Relaxed structures: amorphous Zr64Y20Si16

A learned potential made each cell by melting and quenching, and DFT then relaxed it at 0 K.

A cell of the glass, with its volume free (16 Si, 20 Y and 64 Zr atoms), relaxed in r2SCAN:
100
Lattice="13.3049 0 0 0 13.3049 0 0 0 13.3049" pbc="T T T"
Zr 0.528 4.89 0.029
Zr 0.93 13.105 0.098
Zr 11.265 12.667 0.506
Zr 6.143 11.835 0.708
Zr 3.497 1.301 0.884
Zr 2.877 6.699 0.947
Zr 10.671 9.173 1.009
Zr 6.157 6.636 1.231
Zr 5.323 3.771 1.256
Si 8.855 11.747 1.397
Si 6.422 1.25 1.526
Y 8.362 3.635 1.546
Zr 3.155 11.355 1.508
Si 2.677 4.004 1.574
Zr 0.145 10.449 1.739
Zr 0.468 2.223 1.775
Zr 4.704 8.913 1.969
Zr 11.541 4.143 2.169
Zr 7.765 9.413 2.283
Zr 10.565 1.317 2.534
Y 12.838 7.376 2.563
Si 12.939 13.031 2.735
Zr 9.118 6.672 2.828
Si 4.885 13.215 2.908
Zr 0.93 4.851 3.503
Y 10.646 11.341 3.511
Si 6.743 5.146 3.588
Zr 3.869 5.803 3.591
Zr 2.183 13.079 3.592
Y 7.737 13.084 3.687
Zr 5.942 2.457 3.966
Zr 2.966 2.707 4
Zr 5.182 10.701 4.004
Zr 2.545 8.852 4.068
Zr 6.064 7.698 4.534
Zr 11.347 5.514 4.67
Zr 10.754 8.484 4.745
Zr 0.178 10.541 4.683
Y 12.852 2.208 4.824
Y 9.098 3.035 5.004
Si 10.37 0.401 5.28
Zr 0.343 7.195 5.683
Si 2.747 11.226 5.669
Y 7.955 9.933 5.849
Y 4.865 13.206 5.892
Zr 5.243 4.729 5.987
Y 8.54 6.152 6.169
Zr 1.737 4.579 6.528
Zr 3.615 7.188 6.618
Zr 10.861 11.156 6.559
Y 0.488 12.967 6.627
Zr 4.954 10.203 7.094
Zr 6.52 2.447 7.319
Zr 1.132 9.599 7.26
Y 8.122 13.176 7.256
Y 3.107 2.033 7.467
Zr 11.889 4.792 7.613
Si 0.219 2.503 7.666
Si 9.117 3.69 7.89
Y 10.957 1.44 7.996
Y 11.142 8.089 8.028
Zr 6.544 7.84 8.089
Zr 0.988 6.7 8.53
Zr 2.867 11.824 8.603
Zr 6.764 4.844 8.704
Zr 3.808 4.982 8.968
Zr 8.902 10.672 9.02
Zr 5.477 0.014 9.107
Zr 11.981 11.187 9.064
Zr 3.665 8.761 9.33
Si 5.417 2.77 9.893
Zr 1.129 3.84 9.906
Y 0.277 0.459 10.078
Zr 8.193 2.079 10.107
Y 9.318 5.578 10.15
Si 8.363 8.314 10.215
Zr 6.142 10.165 10.247
Zr 0.912 9.536 10.257
Zr 3.136 1.485 10.613
Zr 10.309 13.098 10.7
Zr 12.424 5.689 10.756
Si 7.461 12.687 10.859
Zr 2.224 6.562 11.237
Y 5.745 6.953 11.176
Zr 10.988 8.31 11.249
Y 3.758 12.012 11.635
Zr 6.93 4.213 11.908
Zr 12.238 10.866 12.032
Zr 3.688 4.115 12.138
Zr 5.773 1.402 12.191
Y 8.836 10.553 12.175
Y 11.459 2.589 12.323
Si 1.267 2.363 12.37
Zr 3.731 9.048 12.409
Si 1.537 10.563 12.725
Zr 0.361 8.056 12.917
Zr 8.575 0.669 13.1
Zr 8.568 7.307 13.053
Si 6.427 9.164 13.095
Zr 10.803 5.766 13.174

A cell of the glass, with its volume free (16 Si, 20 Y and 64 Zr atoms), relaxed in r2SCAN:
100
Lattice="13.288 0 0 0 13.288 0 0 0 13.288" pbc="T T T"
Zr 5.449 2.91 0.34
Zr 0.778 4.663 0.635
Zr 0.23 10.089 0.674
Zr 3.082 10.698 0.71
Si 6.956 0.139 0.763
Zr 4.162 0.222 0.807
Zr 11.117 3.868 0.889
Si 12.182 6.887 1.228
Zr 4.494 5.872 1.405
Si 4.572 8.633 1.407
Zr 8.265 2.519 1.464
Zr 1.18 13.013 1.592
Zr 11.416 11.757 1.726
Y 1.743 7.626 1.867
Si 8.935 9.722 1.97
Zr 3.522 2.983 2.217
Zr 6.132 10.987 2.26
Y 9.456 6.664 2.4
Zr 0.579 2.524 2.555
Zr 8.77 12.615 2.69
Zr 11.067 1.492 2.756
Zr 6.628 7.954 2.994
Zr 11.797 8.943 3.12
Si 3.606 12.011 3.054
Zr 5.826 0.768 3.313
Si 9.717 3.915 3.309
Y 6.761 4.417 3.602
Zr 2.121 5.025 3.695
Y 12.358 5.288 3.705
Zr 1.044 10.865 3.767
Zr 3.737 9.336 3.901
Si 13.218 0.289 4.092
Zr 2.608 0.83 4.408
Zr 4.503 6.458 4.469
Zr 9.144 9.724 4.649
Zr 8.62 1.821 4.662
Zr 10.963 12.22 4.799
Si 6.294 9.869 4.94
Si 10.693 7.418 5.136
Zr 1.198 7.921 5.065
Zr 7.649 12.401 5.313
Y 4.188 3.354 5.559
Zr 7.616 7.331 5.658
Zr 4.313 11.786 5.807
Zr 11.606 1.56 6.081
Y 0.902 3.21 6.122
Y 9.911 4.705 6.12
Zr 12.311 9.672 6.153
Zr 5.889 1.022 6.295
Si 2.144 10.148 6.358
Si 7.335 3.424 6.51
Zr 0.717 12.475 6.454
Zr 2.678 5.906 6.803
Zr 12.745 6.532 6.925
Zr 5.716 5.493 7.09
Y 4.496 8.632 7.163
Y 7.715 10.278 7.467
Zr 9.849 7.885 7.672
Y 10.866 11.925 7.775
Zr 2.985 0.723 7.994
Y 8.762 1.351 7.959
Si 0.122 1.21 8.159
Si 6.937 7.579 8.353
Zr 12.17 3.686 8.458
Zr 1.007 8.831 8.584
Zr 5.927 2.475 8.702
Zr 3.235 3.708 8.85
Zr 5.771 12.608 8.756
Y 8.167 5.008 9.236
Zr 3.178 11.051 9.199
Zr 0.421 12.057 9.388
Zr 1.241 5.638 9.565
Zr 11.311 6.408 9.645
Zr 4.829 6.283 9.819
Zr 11.665 9.483 10.014
Zr 5.971 9.568 10
Y 11.288 1.063 10.158
Y 8.744 11.851 10.258
Zr 1.164 2.329 10.482
Y 8.759 8.238 10.626
Zr 4.047 1.423 10.908
Si 5.531 3.815 10.962
Si 1.049 10.129 11.142
Zr 12.298 4.119 11.345
Zr 7.095 1.447 11.467
Zr 9.346 3.305 11.722
Y 3.389 8.314 11.81
Y 5.476 11.804 11.912
Zr 1.849 12.731 11.943
Zr 3.114 4.656 11.994
Y 0.206 7.387 11.96
Zr 11.837 11.773 12.014
Zr 10.389 6.082 12.469
Y 7.118 5.434 12.829
Zr 9.792 0.678 13.097
Zr 12.727 1.443 13.115
Zr 8.618 11.285 13.121
Si 2.176 2.057 13.181
Y 6.956 8.673 13.223
Zr 10.709 8.987 13.231

A cell of the glass, with its volume free (16 Si, 20 Y and 64 Zr atoms), relaxed in r2SCAN:
100
Lattice="13.2735 0 0 0 13.2735 0 0 0 13.2735" pbc="T T T"
Y 9.124 11.529 0.203
Zr 1.733 12.244 0.179
Zr 2.91 4.552 0.329
Zr 13.253 9.604 0.7
Zr 0.679 2.075 0.909
Si 5.332 8.75 0.907
Zr 5.245 11.502 0.885
Zr 9.303 2.012 1.103
Zr 11.985 12.845 1.078
Zr 6.542 3.723 1.271
Zr 3.692 1.37 1.44
Zr 11.194 6.765 1.629
Y 7.853 7.35 1.844
Si 12.965 4.513 1.915
Zr 2.969 9.802 2.076
Zr 4.654 6.494 2.244
Zr 10.048 4.524 2.387
Y 1.346 6.922 2.386
Zr 10.709 9.763 2.437
Si 4.17 3.867 2.652
Y 6.813 0.463 2.767
Zr 1.153 0.154 2.938
Zr 7.959 10.572 2.899
Zr 9.846 12.871 3.159
Zr 11.895 2.293 3.375
Zr 1.645 3.243 3.518
Zr 5.584 9.512 3.652
Y 0.189 10.574 3.732
Zr 4.182 12.226 3.655
Si 12.323 7.971 3.85
Zr 8.688 2.467 4.169
Si 3.467 8.012 4.2
Zr 4.545 1.792 4.34
Zr 6.333 4.369 4.355
Zr 12.847 5.407 4.589
Y 9.723 6.958 4.596
Si 10.013 10.686 4.931
Zr 3.324 5.408 4.991
Zr 6.198 6.849 5.007
Si 10.592 4.111 5.232
Zr 2.869 10.534 5.499
Zr 2.039 0.39 5.553
Zr 7.822 12.422 5.595
Y 11.989 12.865 5.591
Zr 1.21 7.943 5.674
Zr 7.888 9.191 5.86
Si 5.584 10.797 6.092
Y 13.134 2.789 6.444
Zr 6.828 2.192 6.54
Zr 11.71 8.835 6.522
Zr 9.912 1.73 6.628
Zr 3.554 2.808 6.711
Zr 4.529 8.297 6.749
Zr 4.804 0.022 6.82
Zr 8.285 4.895 6.805
Zr 1.564 5.524 7.471
Zr 11.261 5.573 7.487
Zr 9.962 11.152 7.646
Si 6.94 7.296 7.707
Zr 4.979 5.336 7.79
Y 0.511 11.059 7.896
Zr 1.94 0.945 8.404
Zr 7.08 10.092 8.44
Zr 9.583 8.087 8.544
Zr 2.326 8.418 8.56
Y 3.876 11.049 8.636
Y 8.103 0.49 8.963
Si 6.944 3.608 8.969
Y 11.895 0.503 9.112
Si 2.815 3.682 9.138
Zr 12.929 7.336 9.164
Zr 9.716 3.392 9.417
Si 11.625 9.728 9.455
Y 4.883 1.528 9.747
Y 13.106 3.865 9.732
Zr 5.087 7.811 9.906
Zr 7.817 6.023 10.008
Si 10.848 5.791 10.366
Zr 2.457 6.094 10.431
Zr 9.283 10.909 10.444
Zr 1.953 12.435 10.595
Zr 4.91 4.581 10.76
Y 6.19 11.83 10.938
Zr 0.988 9.449 11.071
Y 2.22 2.285 11.569
Zr 7.604 3.046 11.625
Zr 10.026 0.682 11.68
Zr 12.085 11.411 11.652
Si 13.014 0.682 11.922
Y 10.715 8.359 11.988
Y 7.328 8.981 12.028
Zr 3.833 10.01 11.996
Si 4.101 13.252 12.294
Y 13.21 6.146 12.477
Si 4.893 2.667 12.598
Y 11.499 3.352 12.669
Zr 9.103 5.408 12.709
Zr 5.874 6.439 12.706
Zr 6.817 0.698 12.993
Zr 2.923 7.545 13.039

A cell of the glass, with its volume free (16 Si, 20 Y and 64 Zr atoms), relaxed in r2SCAN:
100
Lattice="13.2896 0 0 0 13.2896 0 0 0 13.2896" pbc="T T T"
Y 8.414 8.01 0.032
Y 0.732 0.345 0.155
Zr 4.007 3.272 0.631
Zr 8.604 0.893 0.776
Y 7.331 4.175 0.816
Si 2.065 10.893 0.765
Zr 4.068 13.051 0.904
Zr 11.459 8.1 0.977
Zr 11.489 2.734 1.057
Zr 2.497 5.817 1.269
Y 5.385 6.886 1.259
Zr 12.748 5.629 1.511
Y 9.23 11.043 1.484
Si 11.153 0.121 1.632
Y 4.753 10.189 1.776
Y 12.531 10.889 1.935
Zr 1.378 8.419 2.007
Zr 5.901 1.843 2.325
Zr 2.62 1.42 2.533
Zr 0.982 3.569 2.727
Y 9.417 5.859 2.658
Si 10.025 8.801 3.208
Zr 4.505 4.351 3.333
Zr 9.325 2.126 3.448
Zr 7.205 8.739 3.376
Y 7.233 12.643 3.485
Zr 12.92 1.138 3.597
Y 2.093 11.55 3.607
Si 7.332 3.923 3.699
Zr 11.579 3.979 4.082
Zr 12.169 7.372 4.124
Zr 4.162 7.967 4.218
Zr 10.618 12.822 4.23
Zr 4.426 13.24 4.275
Si 5.372 10.604 4.543
Zr 1.75 5.742 4.56
Zr 1.376 8.798 4.913
Zr 6.544 6.176 5.078
Zr 12.442 10.475 5.144
Zr 2.957 2.559 5.28
Y 9.112 10.621 5.406
Si 0.325 3.038 5.693
Zr 9.323 7.48 5.679
Y 6.19 2.457 5.796
Si 4.236 4.951 5.933
Si 8.706 0.555 6.044
Y 9.06 4.306 6.288
Y 1.149 0.161 6.416
Zr 11.149 1.928 6.446
Zr 6.398 8.911 6.393
Zr 3.528 10.263 6.533
Zr 12.29 5.349 6.58
Y 5.958 12.419 6.902
Zr 11.523 12.257 7.221
Zr 2.014 4.574 7.442
Zr 4.043 7.26 7.386
Zr 1.11 7.438 7.367
Zr 11.738 8.566 7.471
Zr 0.838 10.566 7.938
Zr 7.418 6.576 8.091
Si 10.192 6.42 8.234
Y 3.737 1.432 8.338
Zr 9.024 9.413 8.308
Zr 8.672 12.424 8.526
Zr 5.027 4.551 8.643
Zr 0.178 2.654 8.762
Si 3.501 11.824 8.819
Y 7.685 2.283 9.01
Zr 5.962 10.057 9.148
Zr 12.795 5.862 9.426
Zr 10.737 0.985 9.472
Zr 10.787 3.951 9.634
Si 0.083 8.543 9.756
Zr 2.891 9.306 9.834
Zr 11.391 10.838 9.792
Si 2.634 3.596 9.918
Zr 2.397 6.332 10.062
Y 0.657 13.069 10.051
Zr 5.818 12.907 10.213
Zr 5.287 7.179 10.256
Si 7.778 8.303 10.484
Zr 10.618 7.897 10.664
Y 7.996 5.388 10.917
Si 8.317 0.373 11.148
Zr 8.601 10.833 11.146
Si 12.152 2.015 11.515
Zr 3.37 1.473 11.562
Zr 3.335 11.53 11.682
Zr 4.294 4.776 11.817
Zr 9.452 2.746 12.006
Zr 0.37 10.262 12.038
Zr 6.241 2.054 12.142
Zr 5.76 9.51 12.113
Y 0.913 3.895 12.287
Zr 0.314 7.226 12.283
Zr 10.903 12.889 12.253
Zr 10.925 5.436 12.535
Si 10.902 10.075 12.5
Zr 3.076 8.35 12.697
Zr 6.709 12.286 13.048

A cell of the glass, with its volume free (16 Si, 20 Y and 64 Zr atoms), relaxed in r2SCAN:
100
Lattice="13.3031 0 0 0 13.3031 0 0 0 13.3031" pbc="T T T"
Si 8.931 9.166 0.257
Zr 13.031 4.128 0.588
Y 8.273 4.049 0.829
Zr 5.004 6.219 0.759
Zr 0.781 9.019 0.762
Zr 5.342 2.876 1.291
Zr 3.891 8.935 1.319
Zr 7.837 0.632 1.402
Zr 10.762 1.912 1.417
Zr 2.626 3.873 1.46
Zr 2.206 11.953 1.607
Zr 5.383 12.33 1.583
Zr 12.365 12.394 1.564
Zr 8.007 7.027 1.823
Si 13.044 6.612 1.855
Zr 9.5 11.381 2.094
Zr 0.631 1.663 2.244
Zr 6.853 9.761 2.162
Y 10.963 8.673 2.344
Zr 10.661 5.482 2.616
Si 6.273 4.984 2.775
Zr 3.736 1.282 2.914
Zr 2.236 7.283 3.021
Zr 0.238 10.367 3.395
Si 9.614 0.409 3.47
Zr 3.998 10.468 3.788
Y 0.247 4.536 3.999
Y 6.965 2.32 4.079
Y 5.438 7.531 4.089
Zr 10.293 3.07 4.225
Zr 4.009 4.425 4.169
Zr 12.229 0.496 4.374
Y 7.223 11.921 4.465
Zr 1.783 12.47 4.585
Zr 12.986 7.72 4.701
Zr 7.953 5.49 4.798
Y 8.651 8.609 4.752
Zr 10.783 11.301 4.802
Zr 1.901 2.068 5.235
Si 1.89 9.278 5.232
Zr 4.61 13.186 5.418
Zr 10.774 5.941 5.68
Zr 9.51 0.795 6.094
Zr 3.014 7.037 6.147
Si 2.604 4.434 6.603
Si 0.29 0.471 6.707
Si 6.834 0.959 6.722
Zr 11.861 2.696 6.658
Zr 0.349 11.016 6.733
Zr 4.458 2.438 6.831
Y 10.945 9.172 6.94
Zr 3.845 10.445 6.869
Zr 8.515 3.459 6.974
Zr 0.098 5.449 7.181
Y 5.558 5.36 7.32
Zr 6.266 8.606 7.281
Y 8.19 11.297 7.568
Zr 11.242 12.668 7.555
Zr 8.539 6.678 7.658
Zr 2.686 13.273 7.766
Zr 1.028 8.305 7.865
Zr 1.113 2.731 8.161
Si 10.767 4.675 8.203
Zr 5.364 12.844 8.62
Si 3.927 8.174 8.655
Zr 8.369 0.97 8.927
Zr 6.144 2.742 9.203
Y 11.344 7.196 9.305
Zr 10.984 2.036 9.411
Y 2.611 5.601 9.448
Zr 0.275 0.013 9.486
Zr 2.345 10.464 9.541
Zr 12.466 10.404 9.578
Zr 5.584 10.064 10.034
Zr 3.096 2.196 10.089
Zr 6.116 7.027 10.073
Si 7.575 12.041 10.198
Y 8.779 4.663 10.368
Y 12.827 4.538 10.491
Y 8.762 9.122 10.473
Zr 10.429 12.458 10.454
Si 2.931 12.875 10.642
Zr 0.241 8.328 11.245
Zr 3.326 8.264 11.537
Y 5.563 0.52 11.784
Y 4.926 4.218 11.799
Y 8.675 1.605 11.884
Zr 0.875 11.412 12.039
Si 1.846 3.654 12.066
Y 12.691 1.269 12.275
Si 10.744 3.603 12.325
Si 7.451 6.349 12.388
Zr 3.887 11.056 12.49
Zr 6.193 8.797 12.654
Zr 11.287 10.353 12.7
Zr 7.796 11.496 12.764
Y 10.762 6.682 12.921
Zr 2.669 1.073 13.11
Zr 1.871 6.257 13.173
Si 10.184 12.911 13.208

A cell of the glass, with its volume free (16 Si, 20 Y and 64 Zr atoms), relaxed in r2SCAN:
100
Lattice="13.2855 0 0 0 13.2855 0 0 0 13.2855" pbc="T T T"
Zr 4.099 5.093 0.116
Zr 8.963 6.572 0.104
Si 1.209 3.832 0.341
Zr 0.695 1.147 0.472
Zr 12.237 5.658 0.615
Y 10.728 1.862 0.798
Y 11.797 11.582 0.847
Zr 1.984 11.633 1.027
Zr 5.579 11.261 1.138
Zr 6.347 8.017 1.329
Zr 10.249 8.285 1.752
Zr 3.023 2.46 1.853
Zr 1.736 5.954 1.89
Zr 3.193 9.051 1.948
Zr 5.849 1.339 2.236
Si 8.391 2.495 2.378
Zr 6.495 4.651 2.425
Si 4.29 6.584 2.42
Y 13.207 8.641 2.385
Zr 10.148 4.755 2.503
Zr 8.718 12.883 2.494
Zr 13.245 3.303 2.836
Si 8.296 6.78 3.143
Y 0.033 0.066 3.386
Y 8.114 9.834 3.447
Zr 3.515 12.962 3.421
Si 12.87 5.889 3.66
Si 6.355 12.375 3.773
Zr 10.526 1.755 3.992
Zr 3.774 4.373 4.024
Zr 11.107 10.721 3.976
Zr 1.577 10.758 4.01
Y 5.071 9.841 4.335
Si 1.921 1.997 4.417
Zr 10.752 7.451 4.528
Zr 5.827 6.675 4.584
Y 2.19 7.353 4.566
Zr 7.414 1.6 4.828
Zr 8.468 4.674 4.973
Zr 11.291 4.531 5.502
Zr 4.357 1.724 5.567
Zr 8.524 12.285 5.646
Zr 1.233 4.361 5.658
Zr 8.06 7.66 5.989
Zr 11.615 12.724 6.086
Zr 13.119 9.736 6.18
Zr 5.896 4.037 6.295
Zr 4.992 12.425 6.311
Zr 13.044 2.06 6.408
Y 1.74 13.016 6.724
Zr 13.071 6.727 6.78
Y 2.996 9.688 6.781
Zr 10.225 9.722 6.8
Zr 9.964 1.796 6.946
Si 5.264 8.017 6.867
Zr 3.487 5.951 7.093
Y 6.784 10.293 7.471
Zr 10.233 6.708 7.719
Y 6.817 1.14 7.962
Zr 8.613 4.077 7.954
Zr 3.459 3.089 8.129
Si 12.22 11.269 8.273
Zr 6.511 6.139 8.422
Zr 11.574 3.862 8.456
Si 4.247 11.184 8.846
Zr 1.075 4.634 8.945
Zr 12.225 0.572 9.037
Y 9.507 12.078 9.096
Si 1.28 1.855 9.235
Zr 12.2 8.72 9.207
Y 1.826 7.799 9.32
Zr 1.418 10.956 9.396
Zr 4.927 8.598 9.644
Zr 3.802 0.416 9.696
Y 8.574 8.535 9.915
Zr 3.864 5.595 10.275
Y 5.975 3.168 10.479
Y 6.487 11.755 10.529
Y 9.56 2.106 10.624
Zr 8.644 5.247 10.597
Zr 11.759 5.84 10.571
Zr 11.948 11.225 10.972
Zr 1.25 13.151 11.324
Zr 2.696 2.834 11.489
Zr 12.785 3.115 11.521
Zr 3.662 10.961 11.63
Si 11.907 0.573 11.808
Zr 6.38 6.648 11.785
Zr 1.253 5.943 11.978
Zr 11.143 8.206 12.139
Si 6.041 9.4 12.16
Si 9.79 12.802 12.223
Y 0.771 9.181 12.38
Si 10.366 4.276 12.566
Zr 3.737 7.948 12.559
Y 7.209 0.657 12.75
Zr 3.897 0.291 13.012
Y 8.659 10.289 13.088
Si 5.148 2.69 13.261
Zr 7.709 3.825 13.27
